Relaxed point defects in CaIn2Se4 (Pnma)

Each is one defect in a periodic cell, named by the atoms that it adds and removes. Nearby atoms may have rearranged, and its site needn't be the most stable one. Unless it was free, the lattice is the bulk crystal's, which may come from another functional.

One interstitial In atom (Ca12In25Se48, charge +3), loosely relaxed in r2SCAN:
85
Lattice="0 -12.0212 0 -12.3004 0 0 0 0 -14.1816" pbc="T T T"
Se -10.694 -9.019 -13.683
Se -10.818 -4.898 -13.687
Se -10.833 -1.136 -13.716
Se -7.296 -9.019 -13.153
Se -7.43 -4.942 -13.237
Se -7.447 -1.088 -13.236
In -0.962 -9.018 -12.821
In -1.179 -5.019 -12.729
In -1.187 -0.996 -12.73
In -5.424 -3.015 -12.582
In -5.287 -10.9 -12.531
In -5.281 -7.148 -12.531
Ca -9.407 -11.041 -11.812
Ca -9.403 -6.997 -11.808
Se -3.513 -9.026 -11.688
Se -3.698 -5.019 -11.694
Se -3.699 -1.006 -11.693
Ca -9.744 -3.013 -11.36
Se -0.361 -11.045 -11.119
Se -0.368 -6.997 -11.116
Se -0.515 -3.007 -11.061
Se -6.768 -11.056 -10.298
Se -6.758 -6.977 -10.295
Se -6.843 -3.01 -10.261
Se -9.777 -9.02 -9.504
Ca -3.034 -11.032 -9.387
Ca -3.041 -7.004 -9.388
Se -9.801 -5.052 -9.351
Ca -3.105 -3.01 -9.367
Se -9.803 -0.972 -9.358
In -11.495 -10.991 -8.611
In -11.496 -7.047 -8.608
In -7.184 -9.015 -8.543
In -7.135 -5.002 -8.465
In -11.526 -3.01 -8.497
In -7.136 -1.011 -8.471
Se -1.14 -9.015 -8.135
Se -1.141 -5.002 -8.124
Se -1.141 -1.01 -8.129
Se -4.607 -9.018 -7.701
Se -4.582 -5.01 -7.641
Se -4.583 -1.001 -7.647
Se -7.643 -10.997 -6.618
Se -7.64 -7.038 -6.613
Se -7.634 -3.006 -6.57
Se -11.118 -11.005 -6.001
Se -11.116 -7.018 -5.997
Se -11.123 -3.004 -5.933
In -5.082 -10.969 -5.765
In -5.077 -7.068 -5.762
In -5.051 -3.003 -5.754
In -0.751 -9.013 -5.503
In -0.801 -5.018 -5.505
In -0.81 -0.984 -5.513
Ca -9.139 -9.013 -4.783
Ca -9.101 -5.048 -4.837
Ca -9.106 -0.954 -4.84
Se -2.493 -11.001 -4.698
Se -2.489 -7.021 -4.694
Se -2.486 -3.001 -4.646
Se -5.551 -5.052 -4.054
Se -5.552 -0.959 -4.052
Se -5.525 -9.018 -3.948
Se -11.8 -9.009 -3.058
Se -11.716 -5.049 -3.123
Se -11.726 -0.933 -3.144
Se -8.475 -2.999 -2.661
Se -8.619 -11.02 -2.446
Ca -2.862 -9.016 -2.363
Se -8.616 -6.998 -2.445
Ca -3.028 -5.04 -2.376
Ca -3.032 -0.97 -2.375
In -6.732 -5.152 -1.679
In -6.748 -0.861 -1.68
In -6.9 -9.012 -1.59
In -11.878 -2.981 -1.594
In -11.19 -10.996 -1.369
In -11.185 -7.025 -1.366
Se -4.902 -11.001 -0.971
Se -4.892 -7.038 -0.972
Se -5.043 -3.003 -1.049
Se -1.467 -11.066 -0.49
Se -1.459 -6.966 -0.488
Se -1.832 -3.012 -0.434
In -8.945 -3.022 -0.185

One interstitial In atom (Ca12In25Se48, charge +1), relaxed in r2SCAN:
85
Lattice="0 -12.0212 0 -12.3004 0 0 0 0 -14.1816" pbc="T T T"
Se -10.788 -9.019 -13.664
Se -10.733 -5.053 -13.739
Se -10.732 -0.96 -13.737
Se -7.366 -9.018 -13.192
Se -7.333 -5.023 -13.155
Se -7.335 -0.991 -13.153
In -0.996 -5.06 -12.909
In -0.997 -0.955 -12.909
In -1.064 -9.02 -12.831
In -5.412 -10.955 -12.704
In -5.412 -7.085 -12.704
In -5.426 -3.007 -12.671
Se -3.633 -5.057 -12.012
Se -3.635 -0.957 -12.012
Ca -9.269 -11.021 -11.893
Ca -9.261 -7.01 -11.895
Ca -9.379 -3.007 -11.886
Se -3.651 -9.022 -11.819
Se -0.259 -3.007 -11.223
Se -0.584 -11.034 -11.09
Se -0.592 -7.008 -11.093
Se -6.759 -3.002 -10.259
Se -6.57 -11.029 -10.228
Se -6.553 -6.996 -10.227
In -2.978 -3.004 -10.212
Se -9.715 -9.015 -9.611
Se -9.796 -5.045 -9.564
Se -9.8 -0.97 -9.561
Ca -3.247 -11.093 -9.518
Ca -3.255 -6.933 -9.523
In -11.463 -10.945 -8.719
In -11.465 -7.087 -8.726
In -11.511 -3.006 -8.707
In -7.134 -9.011 -8.52
In -7.241 -5.001 -8.533
In -7.245 -0.998 -8.532
Se -1.139 -9.016 -8.186
Se -1.114 -5.144 -8.139
Se -1.111 -0.87 -8.137
Se -4.551 -9.014 -7.673
Se -4.695 -5.004 -7.535
Se -4.699 -0.995 -7.535
Ca -2.687 -3.004 -7.268
Se -7.679 -11.005 -6.656
Se -7.674 -7.02 -6.653
Se -7.85 -3.005 -6.63
Se -11.053 -10.969 -6.083
Se -11.043 -7.063 -6.089
Se -11.218 -3.009 -6.078
In -5.096 -11.002 -5.787
In -5.091 -7.029 -5.793
In -0.775 -9.02 -5.559
In -0.648 -5.165 -5.469
In -5.45 -3.006 -5.533
In -0.661 -0.858 -5.459
Ca -9.088 -9.013 -4.791
Ca -9.131 -5.038 -4.771
Ca -9.114 -0.965 -4.767
Se -2.51 -11.02 -4.68
Se -2.507 -7.011 -4.685
Se -2.55 -2.997 -4.518
Se -5.625 -9.013 -4.069
Se -5.716 -5.082 -3.975
Se -5.741 -0.931 -3.978
Se -11.733 -9.016 -3.178
Se -11.715 -5.021 -3.122
Se -11.697 -0.986 -3.128
Se -8.667 -7.025 -2.454
Se -8.67 -10.994 -2.449
Ca -3.008 -9.018 -2.381
Se -8.674 -3.003 -2.448
Ca -3.051 -5.025 -2.327
Ca -3.071 -0.985 -2.326
In -6.939 -9.012 -1.651
In -6.981 -5.005 -1.581
In -6.985 -0.999 -1.577
In -11.248 -10.977 -1.414
In -11.244 -7.057 -1.417
In -11.237 -3.003 -1.394
Se -5.006 -10.984 -1.123
Se -4.999 -7.044 -1.12
Se -5.01 -3.004 -1.099
Se -1.531 -11 -0.594
Se -1.527 -7.036 -0.592
Se -1.504 -3.006 -0.567

One interstitial In atom (Ca12In25Se48, charge +2, atomic moments summing to 0.7 μB), loosely relaxed in r2SCAN:
85
Lattice="0 -12.0212 0 -12.3004 0 0 0 0 -14.1816" pbc="T T T"
Se -10.724 -9.017 -13.668
Se -10.814 -4.928 -13.697
Se -10.823 -1.093 -13.713
Se -7.312 -9.018 -13.161
Se -7.321 -5.075 -13.203
Se -7.328 -0.952 -13.201
In -1.011 -9.018 -12.816
In -1.155 -5.026 -12.746
In -1.158 -0.991 -12.744
In -5.34 -10.953 -12.575
In -5.335 -7.09 -12.575
In -5.4 -3.015 -12.566
Ca -9.386 -11.026 -11.806
Ca -9.384 -7.009 -11.806
Se -3.567 -9.025 -11.723
Se -3.668 -5.011 -11.686
Se -3.668 -1.01 -11.687
Ca -9.75 -3.005 -11.385
Se -0.378 -11.035 -11.115
Se -0.393 -7.007 -11.112
Se -0.481 -3.01 -11.062
Se -6.759 -11.03 -10.25
Se -6.75 -7.003 -10.252
Se -6.852 -3.004 -10.269
Se -9.787 -9.019 -9.489
Ca -3.064 -11.021 -9.42
Ca -3.07 -7.014 -9.418
Se -9.804 -5.058 -9.366
Ca -3.086 -3.008 -9.381
Se -9.803 -0.962 -9.362
In -11.507 -10.985 -8.619
In -11.507 -7.05 -8.62
In -7.193 -9.016 -8.502
In -7.147 -5.009 -8.477
In -11.533 -3.008 -8.525
In -7.147 -1 -8.474
Se -1.158 -9.014 -8.132
Se -1.148 -5.013 -8.125
Se -1.151 -0.998 -8.129
Se -4.607 -9.018 -7.678
Se -4.588 -5.012 -7.653
Se -4.587 -0.999 -7.654
Se -7.652 -11.007 -6.582
Se -7.652 -7.027 -6.588
Se -7.646 -3.005 -6.575
Se -11.124 -11.003 -6.007
Se -11.121 -7.025 -6.006
Se -11.126 -3.005 -5.953
In -5.08 -10.978 -5.757
In -5.078 -7.059 -5.76
In -5.059 -3.004 -5.772
In -0.757 -9.013 -5.502
In -0.801 -5.021 -5.504
In -0.807 -0.988 -5.511
Ca -9.134 -9.014 -4.77
Ca -9.113 -5.041 -4.816
Ca -9.125 -0.964 -4.819
Se -2.494 -11.005 -4.7
Se -2.493 -7.022 -4.696
Se -2.497 -3.003 -4.661
Se -5.547 -5.038 -4.056
Se -5.538 -0.974 -4.051
Se -5.552 -9.017 -3.969
Se -11.788 -9.012 -3.069
Se -11.739 -5.051 -3.124
Se -11.751 -0.944 -3.132
Se -8.507 -3 -2.633
Se -8.627 -11.02 -2.445
Ca -2.882 -9.019 -2.377
Se -8.623 -7.004 -2.446
Ca -3.019 -5.04 -2.373
Ca -3.014 -0.972 -2.373
In -6.732 -5.17 -1.675
In -6.741 -0.842 -1.677
In -6.897 -9.015 -1.592
In -11.795 -2.994 -1.542
In -11.207 -10.995 -1.361
In -11.2 -7.03 -1.361
Se -4.876 -10.976 -1.028
Se -4.871 -7.062 -1.027
Se -5.049 -3.007 -1.042
Se -1.487 -11.048 -0.5
Se -1.478 -6.983 -0.504
Se -1.807 -3.01 -0.441
In -8.849 -3.016 -0.1

Se in place of one Ca atom (Ca11In24Se49, charge +2), loosely relaxed in r2SCAN:
84
Lattice="0 -12.0212 0 -12.3004 0 0 0 0 -14.1816" pbc="T T T"
Se -10.76 -8.999 -13.738
Se -10.761 -5.012 -13.724
Se -10.762 -1.021 -13.74
Se -7.333 -9.18 -13.178
Se -7.334 -0.83 -13.179
Se -7.375 -5.012 -13.081
In -5.005 -11.031 -12.759
In -0.991 -9.019 -12.784
In -0.98 -5.011 -12.822
In -0.994 -0.999 -12.788
In -5.273 -6.904 -12.414
In -5.282 -3.134 -12.419
Se -8.441 -11.011 -11.958
Ca -9.411 -7.028 -11.857
Ca -9.421 -2.989 -11.852
Se -3.605 -9.003 -11.704
Se -3.605 -1.038 -11.71
Se -3.549 -5.013 -11.636
Se -0.588 -11.021 -11.054
Se -0.465 -7.011 -11.083
Se -0.452 -3.011 -11.092
Se -6.72 -11.016 -10.292
Se -6.796 -7.041 -10.238
Se -6.8 -2.97 -10.24
Se -9.763 -9.014 -9.516
Se -9.787 -5.014 -9.502
Se -9.766 -1.012 -9.508
Ca -3.019 -11.023 -9.36
Ca -3.048 -7.023 -9.317
Ca -3.045 -2.996 -9.322
In -11.448 -11.024 -8.765
In -11.475 -7.016 -8.656
In -11.471 -3.007 -8.653
In -7.211 -5.003 -8.487
In -7.304 -8.954 -8.364
In -7.299 -1.055 -8.365
Se -1.15 -8.998 -8.153
Se -1.149 -5.006 -8.143
Se -1.149 -1.021 -8.147
Se -4.685 -9.046 -7.708
Se -4.682 -0.964 -7.712
Se -4.649 -5.004 -7.61
Se -7.69 -11.017 -6.552
Se -7.69 -6.961 -6.51
Se -7.692 -3.053 -6.51
Se -11.142 -11.021 -6.111
Se -11.146 -7.004 -6.033
Se -11.146 -3.015 -6.03
In -5.086 -11.02 -5.776
In -5.13 -6.97 -5.676
In -5.134 -3.052 -5.671
In -0.803 -9.033 -5.547
In -0.807 -5.006 -5.539
In -0.806 -0.979 -5.54
Ca -9.277 -9.007 -4.794
Ca -9.279 -1.007 -4.792
Se -2.531 -11.013 -4.726
Se -2.532 -7.019 -4.726
Ca -9.269 -5.008 -4.727
Se -2.533 -2.991 -4.724
Se -5.545 -9.013 -4
Se -5.543 -1.005 -4.001
Se -5.47 -5.012 -3.798
Se -11.888 -9.037 -3.111
Se -11.909 -5.011 -3.067
Se -11.892 -0.976 -3.106
Se -8.734 -11.015 -2.501
Se -8.714 -7.004 -2.454
Se -8.718 -3.002 -2.459
Ca -2.946 -9.031 -2.354
Ca -2.725 -5.01 -2.44
Ca -2.941 -0.984 -2.357
In -7.011 -9.055 -1.754
In -7.012 -0.956 -1.754
In -6.992 -5.003 -1.525
In -11.317 -7.055 -1.375
In -11.317 -2.967 -1.377
In -11.316 -11.019 -1.349
Se -4.981 -11.017 -1.18
Se -5.179 -7.198 -0.835
Se -5.183 -2.82 -0.84
Se -1.587 -11.018 -0.468
Se -1.624 -7.012 -0.476
Se -1.625 -3.009 -0.478

Se in place of one Ca atom (Ca11In24Se49, charge +4), relaxed in r2SCAN:
84
Lattice="0 -12.0212 0 -12.3004 0 0 0 0 -14.1816" pbc="T T T"
Se -10.752 -4.984 -13.712
Se -10.708 -9.199 -13.629
Se -10.726 -0.902 -13.593
Se -7.244 -8.966 -13.067
Se -7.301 -5.018 -13.081
Se -7.269 -0.995 -13.083
In -1.172 -8.978 -12.857
In -1.194 -1.1 -12.869
In -1.03 -5.023 -12.774
In -5.441 -11.007 -12.588
In -5.335 -7.015 -12.621
In -5.355 -2.994 -12.601
Se -10.321 -11.06 -12.114
Ca -9.275 -7.032 -11.793
Se -3.601 -5.025 -11.77
Ca -9.238 -2.971 -11.782
Se -3.575 -9.075 -11.692
Se -3.603 -0.939 -11.701
Se -0.196 -11.047 -11.151
Se -0.309 -7.069 -11.175
Se -0.444 -2.985 -11.127
Se -6.584 -2.994 -10.158
Se -6.557 -7.042 -10.133
Se -6.389 -11.011 -10.024
Se -9.803 -9.035 -9.501
Ca -3.13 -7.02 -9.454
Se -9.765 -5.006 -9.527
Ca -3.15 -2.999 -9.453
Se -9.785 -0.984 -9.491
Ca -3.393 -11.025 -9.276
In -11.479 -7.026 -8.676
In -11.48 -2.968 -8.67
In -11.431 -11.025 -8.518
In -7.21 -5.008 -8.466
In -7.303 -9.017 -8.432
In -7.239 -1.002 -8.438
Se -1.169 -5.005 -8.286
Se -1.189 -9.095 -8.245
Se -1.178 -0.938 -8.235
Se -4.661 -9.002 -7.551
Se -4.62 -5.031 -7.592
Se -4.65 -1.047 -7.519
Se -7.735 -7.01 -6.555
Se -7.715 -3.02 -6.562
Se -7.722 -11.017 -6.533
Se -11.206 -7.037 -6.064
Se -11.2 -2.997 -6.051
Se -11.173 -11.022 -5.922
In -5.143 -11.032 -5.672
In -5.152 -6.995 -5.708
In -0.889 -5.005 -5.683
In -5.14 -3.038 -5.699
In -0.845 -9.012 -5.619
In -0.849 -1.01 -5.611
Ca -9.174 -5.011 -4.763
Se -2.521 -11.016 -4.688
Ca -9.157 -9.011 -4.719
Se -2.536 -7.011 -4.733
Se -2.537 -3.008 -4.717
Ca -9.149 -1.012 -4.726
Se -5.646 -8.995 -3.951
Se -5.667 -5.003 -3.953
Se -5.659 -1.011 -3.94
Se -11.857 -5.03 -3.252
Se -11.818 -8.959 -3.098
Se -11.815 -1.059 -3.103
Se -8.643 -11.025 -2.397
Ca -2.958 -9.009 -2.391
Se -8.657 -7.025 -2.366
Ca -3.001 -5.02 -2.408
Se -8.652 -3.006 -2.385
Ca -2.98 -1.017 -2.385
In -11.25 -11.021 -1.581
In -11.245 -3.158 -1.563
In -6.886 -9.026 -1.518
In -11.251 -6.875 -1.523
In -6.914 -5.01 -1.528
In -6.884 -0.987 -1.523
Se -4.909 -6.994 -1.067
Se -4.897 -10.995 -1.03
Se -4.917 -3.01 -1.029
Se -1.473 -3.025 -0.558
Se -1.474 -11.047 -0.486
Se -1.46 -7.033 -0.531

Se in place of one Ca atom (Ca11In24Se49, charge -2), loosely relaxed in r2SCAN:
84
Lattice="0 -12.0212 0 -12.3004 0 0 0 0 -14.1816" pbc="T T T"
Se -10.726 -8.975 -13.702
Se -10.724 -1.036 -13.701
Se -10.719 -4.998 -13.571
Se -7.176 -8.924 -13.241
Se -7.29 -5.014 -13.168
Se -7.164 -1.11 -13.249
In -0.992 -8.997 -12.789
In -1.007 -5.005 -12.763
In -0.99 -1.018 -12.791
In -5.361 -11.024 -12.692
In -5.325 -7.028 -12.726
In -5.311 -3.003 -12.739
Se -3.623 -9.043 -11.756
Ca -9.242 -7.161 -11.831
Se -3.652 -5.013 -11.795
Ca -9.228 -2.824 -11.81
Se -3.619 -0.977 -11.765
Se -8.901 -11.064 -11.485
Se -0.569 -11.021 -11.059
Se -0.589 -7.005 -11.027
Se -0.599 -3.007 -11.021
Se -6.93 -11.021 -10.276
Se -6.655 -7.017 -10.197
Se -6.623 -2.98 -10.193
Se -9.791 -4.997 -9.569
Ca -3.23 -7.033 -9.473
Ca -3.251 -2.98 -9.477
Ca -3.039 -11.021 -9.408
Se -9.926 -8.86 -9.379
Se -9.925 -1.162 -9.334
In -11.487 -11.017 -8.757
In -11.543 -6.948 -8.567
In -11.554 -3.07 -8.559
In -7.366 -8.954 -8.451
In -7.268 -4.997 -8.526
In -7.347 -1.054 -8.437
Se -1.227 -8.998 -8.108
Se -1.208 -5.017 -8.09
Se -1.226 -1.029 -8.107
Se -4.72 -9.054 -7.7
Se -4.709 -0.955 -7.687
Se -4.661 -5.009 -7.64
Se -7.746 -11.017 -6.55
Se -7.732 -7 -6.543
Se -7.732 -3.017 -6.535
Se -11.155 -11.021 -6.081
Se -11.168 -6.966 -5.93
Se -11.173 -3.064 -5.925
In -5.144 -11.016 -5.781
In -5.137 -7.014 -5.762
In -5.141 -3.013 -5.751
In -0.796 -9.042 -5.509
In -0.801 -0.979 -5.506
In -0.799 -5.009 -5.444
Se -2.537 -11.019 -4.694
Ca -9.244 -9.013 -4.727
Se -2.534 -7.009 -4.699
Ca -9.166 -5.012 -4.689
Se -2.542 -3.002 -4.694
Ca -9.235 -1.001 -4.731
Se -5.551 -9.024 -4.03
Se -5.634 -5.016 -4.04
Se -5.561 -0.995 -4.031
Se -11.861 -9.032 -3.075
Se -11.844 -0.983 -3.079
Se -11.79 -5.011 -2.991
Se -8.64 -11.014 -2.468
Se -8.651 -3.002 -2.45
Ca -2.895 -9.007 -2.357
Se -8.654 -7.013 -2.446
Ca -2.93 -5.014 -2.374
Ca -2.905 -1.008 -2.355
In -6.849 -8.988 -1.658
In -6.848 -1.02 -1.662
In -6.891 -5.009 -1.599
In -11.197 -11.019 -1.326
In -11.246 -7.027 -1.294
In -11.237 -2.988 -1.299
Se -4.877 -6.961 -1.179
Se -4.869 -3.069 -1.19
Se -4.89 -11.019 -1.136
Se -1.494 -11.02 -0.491
Se -1.547 -6.997 -0.482
Se -1.535 -3.019 -0.489

Se in place of one Ca atom (Ca11In24Se49, charge +1, atomic moments summing to 0.7 μB), relaxed in r2SCAN:
84
Lattice="0 -12.0212 0 -12.3004 0 0 0 0 -14.1816" pbc="T T T"
Se -10.717 -8.98 -13.719
Se -10.746 -5.005 -13.669
Se -10.764 -1.006 -13.692
Se -7.222 -9.002 -13.203
Se -7.309 -0.97 -13.217
Se -7.331 -5.014 -13.11
In -0.949 -9.003 -12.793
In -0.996 -5.019 -12.802
In -1.048 -0.987 -12.785
In -5.176 -10.945 -12.719
In -5.351 -7.044 -12.627
In -5.274 -3.163 -12.459
Ca -9.262 -7.102 -11.867
Se -8.654 -11.594 -11.841
Ca -9.424 -3.016 -11.811
Se -3.593 -9.013 -11.741
Se -3.591 -5.066 -11.701
Se -3.66 -1.008 -11.73
Se -0.473 -3.008 -11.085
Se -0.582 -11.021 -11.05
Se -0.544 -7.013 -11.042
Se -6.834 -11.073 -10.333
Se -6.682 -7.031 -10.192
Se -6.793 -2.976 -10.238
Se -9.809 -9.023 -9.511
Se -9.801 -5.056 -9.511
Ca -3.039 -11.035 -9.383
Ca -3.182 -7.047 -9.388
Ca -3.069 -3.018 -9.385
Se -9.827 -1.089 -9.361
In -11.502 -11.03 -8.734
In -11.499 -7.063 -8.654
In -11.549 -3.103 -8.62
In -7.233 -5.01 -8.491
In -7.353 -8.954 -8.402
In -7.248 -1.05 -8.38
Se -1.204 -9.004 -8.128
Se -1.187 -5.029 -8.123
Se -1.17 -1.033 -8.128
Se -4.727 -9.09 -7.725
Se -4.646 -0.995 -7.685
Se -4.652 -5.008 -7.626
Se -7.7 -11.031 -6.563
Se -7.703 -6.972 -6.516
Se -7.696 -3.031 -6.531
Se -11.153 -11.016 -6.088
Se -11.151 -6.997 -6.028
Se -11.154 -3.024 -6.005
In -5.096 -11.007 -5.767
In -5.138 -6.967 -5.683
In -5.11 -3.023 -5.732
In -0.794 -9.018 -5.524
In -0.809 -5.004 -5.501
In -0.81 -0.975 -5.512
Ca -9.226 -8.988 -4.759
Ca -9.272 -0.983 -4.783
Se -2.529 -10.994 -4.701
Se -2.539 -7.004 -4.711
Ca -9.234 -4.986 -4.718
Se -2.523 -2.988 -4.689
Se -5.584 -9.003 -4.005
Se -5.521 -0.993 -4.017
Se -5.54 -4.951 -3.91
Se -11.841 -9.018 -3.112
Se -11.864 -5.016 -3.05
Se -11.855 -0.97 -3.079
Se -8.689 -10.944 -2.476
Se -8.697 -2.952 -2.454
Se -8.67 -6.953 -2.447
Ca -2.872 -5.026 -2.374
Ca -2.956 -8.984 -2.349
Ca -2.929 -0.969 -2.337
In -6.979 -0.869 -1.787
In -6.899 -8.895 -1.638
In -6.952 -4.928 -1.559
In -11.289 -2.989 -1.361
In -11.254 -10.996 -1.341
In -11.258 -7.049 -1.347
Se -4.951 -10.985 -1.148
Se -4.941 -6.905 -1.065
Se -5.146 -2.788 -0.892
Se -1.537 -11 -0.483
Se -1.545 -7.003 -0.487
Se -1.592 -2.999 -0.477

Se in place of one Ca atom (Ca11In24Se49, charge -1, atomic moments summing to 0.7 μB), loosely relaxed in r2SCAN:
84
Lattice="0 -12.0212 0 -12.3004 0 0 0 0 -14.1816" pbc="T T T"
Se -10.72 -8.975 -13.704
Se -10.746 -1.043 -13.699
Se -10.74 -5.006 -13.594
Se -7.144 -8.865 -13.254
Se -7.304 -4.979 -13.153
Se -7.251 -0.986 -13.184
In -0.982 -9.01 -12.803
In -1.023 -4.999 -12.779
In -1.006 -1.013 -12.795
In -5.327 -10.974 -12.715
In -5.293 -6.993 -12.722
In -5.362 -2.974 -12.66
Ca -9.213 -7.115 -11.869
Se -3.614 -9.032 -11.764
Se -3.656 -4.997 -11.78
Ca -9.28 -2.905 -11.824
Se -3.645 -0.967 -11.767
Se -8.842 -11.009 -11.457
Se -0.559 -11.028 -11.062
Se -0.602 -7.013 -11.041
Se -0.584 -3.009 -11.035
Se -6.861 -11.034 -10.25
Se -6.641 -7.038 -10.194
Se -6.667 -2.993 -10.191
Se -9.794 -5.068 -9.553
Se -9.851 -8.999 -9.455
Ca -3.234 -7.033 -9.463
Ca -3.213 -2.99 -9.456
Ca -3.029 -11.026 -9.41
Se -9.907 -1.213 -9.342
In -11.507 -11.107 -8.737
In -11.554 -7.017 -8.649
In -11.549 -3.122 -8.57
In -7.249 -5.027 -8.512
In -7.318 -8.953 -8.412
In -7.353 -1.074 -8.398
Se -1.2 -9.012 -8.125
Se -1.209 -5.026 -8.109
Se -1.218 -1.04 -8.105
Se -4.688 -9.065 -7.689
Se -4.708 -0.964 -7.689
Se -4.653 -5.01 -7.631
Se -7.73 -11.017 -6.554
Se -7.713 -7.002 -6.531
Se -7.727 -3.04 -6.531
Se -11.148 -11.041 -6.081
Se -11.15 -7.004 -6.013
Se -11.172 -3.068 -5.943
In -5.123 -11.024 -5.766
In -5.116 -6.997 -5.74
In -5.133 -3.002 -5.741
In -0.784 -9.035 -5.52
In -0.797 -5.012 -5.472
In -0.798 -0.983 -5.498
Se -2.532 -11.014 -4.695
Ca -9.239 -9.018 -4.732
Se -2.522 -7.003 -4.7
Ca -9.19 -5.013 -4.697
Se -2.543 -2.996 -4.692
Ca -9.22 -1.005 -4.724
Se -5.554 -9.011 -4.027
Se -5.623 -4.994 -4.014
Se -5.592 -0.991 -4.024
Se -11.851 -9.031 -3.088
Se -11.834 -0.984 -3.083
Se -11.798 -5.025 -3.023
Se -8.645 -10.999 -2.454
Ca -2.906 -8.994 -2.36
Se -8.656 -6.999 -2.448
Ca -2.95 -4.989 -2.369
Se -8.667 -2.988 -2.433
Ca -2.934 -0.993 -2.356
In -6.856 -8.957 -1.67
In -6.911 -4.989 -1.593
In -6.897 -0.989 -1.629
In -11.202 -11.021 -1.327
In -11.254 -7.032 -1.312
In -11.259 -2.993 -1.319
Se -4.88 -6.914 -1.171
Se -4.913 -11.006 -1.144
Se -4.951 -2.983 -1.111
Se -1.501 -11.015 -0.498
Se -1.545 -7 -0.485
Se -1.557 -3.016 -0.5

Se in place of one In atom (Ca12In23Se49, charge +1), loosely relaxed in r2SCAN:
84
Lattice="0 -12.0212 0 -12.3004 0 0 0 0 -14.1816" pbc="T T T"
Se -10.781 -9.047 -13.667
Se -10.786 -0.981 -13.663
Se -10.758 -5.012 -13.639
Se -7.317 -9.012 -13.134
Se -7.325 -5.012 -13.128
Se -7.318 -1.003 -13.133
In -1.021 -8.976 -12.782
In -1.047 -5.016 -12.813
In -1.028 -1.049 -12.78
In -5.369 -11.024 -12.597
In -5.367 -7.014 -12.609
In -5.365 -3.016 -12.612
Ca -9.272 -11.021 -11.874
Se -3.62 -9.016 -11.784
Ca -9.322 -7.002 -11.806
Se -3.621 -5.015 -11.766
Ca -9.298 -3.017 -11.815
Se -3.621 -1.018 -11.782
Se -0.572 -11.024 -11.105
Se -0.486 -6.991 -11.065
Se -0.478 -3.039 -11.069
Se -6.653 -11.021 -10.194
Se -6.674 -7.003 -10.203
Se -6.672 -3.012 -10.208
Ca -3.189 -11.022 -9.454
Se -9.786 -9.02 -9.522
Se -9.782 -5.014 -9.454
Se -9.783 -1 -9.522
Ca -3.136 -7.01 -9.442
Ca -3.127 -3.016 -9.442
In -11.512 -11.02 -8.699
In -11.502 -7.026 -8.627
In -11.498 -2.993 -8.63
In -7.199 -9 -8.476
In -7.179 -5.007 -8.463
In -7.198 -1.016 -8.475
Se -1.179 -9.017 -8.183
Se -1.178 -1.003 -8.189
Se -1.126 -5.014 -8.09
Se -4.62 -9.007 -7.608
Se -4.596 -5.01 -7.61
Se -4.618 -1.01 -7.612
Se -7.696 -11.021 -6.604
Se -7.689 -6.998 -6.576
Se -7.69 -3.019 -6.574
Se -11.148 -11.025 -6.067
Se -11.134 -7.08 -5.972
Se -11.146 -2.942 -5.969
In -5.119 -11.022 -5.743
In -5.109 -7.006 -5.716
In -5.107 -3.013 -5.72
In -0.819 -9.051 -5.573
In -0.826 -0.965 -5.579
In -0.773 -5.011 -5.467
Se -2.539 -11.017 -4.687
Ca -9.051 -9.037 -4.742
Se -2.508 -7.033 -4.659
Ca -9.16 -5.009 -4.739
Se -2.506 -2.984 -4.667
Ca -9.058 -0.985 -4.742
Se -5.692 -9.023 -4.002
Se -5.609 -5.008 -3.974
Se -5.676 -0.998 -4
Se -11.74 -9.103 -3.091
Se -11.778 -5.007 -3.069
Se -11.739 -0.92 -3.091
Se -8.639 -11.019 -2.399
Ca -3.063 -8.986 -2.368
Se -8.672 -7.01 -2.425
Se -8.675 -3 -2.422
Ca -3.054 -1.033 -2.368
Ca -2.991 -5.012 -2.332
In -6.928 -9.009 -1.564
In -6.935 -5.005 -1.567
In -6.927 -1.005 -1.567
Se -11.395 -11.025 -1.467
In -11.211 -7.026 -1.32
In -11.217 -2.994 -1.316
Se -4.976 -7.003 -1.052
Se -4.976 -3.012 -1.055
Se -4.9 -11.018 -1.024
Se -1.528 -11.024 -0.667
Se -1.512 -7.035 -0.535
Se -1.516 -2.993 -0.534
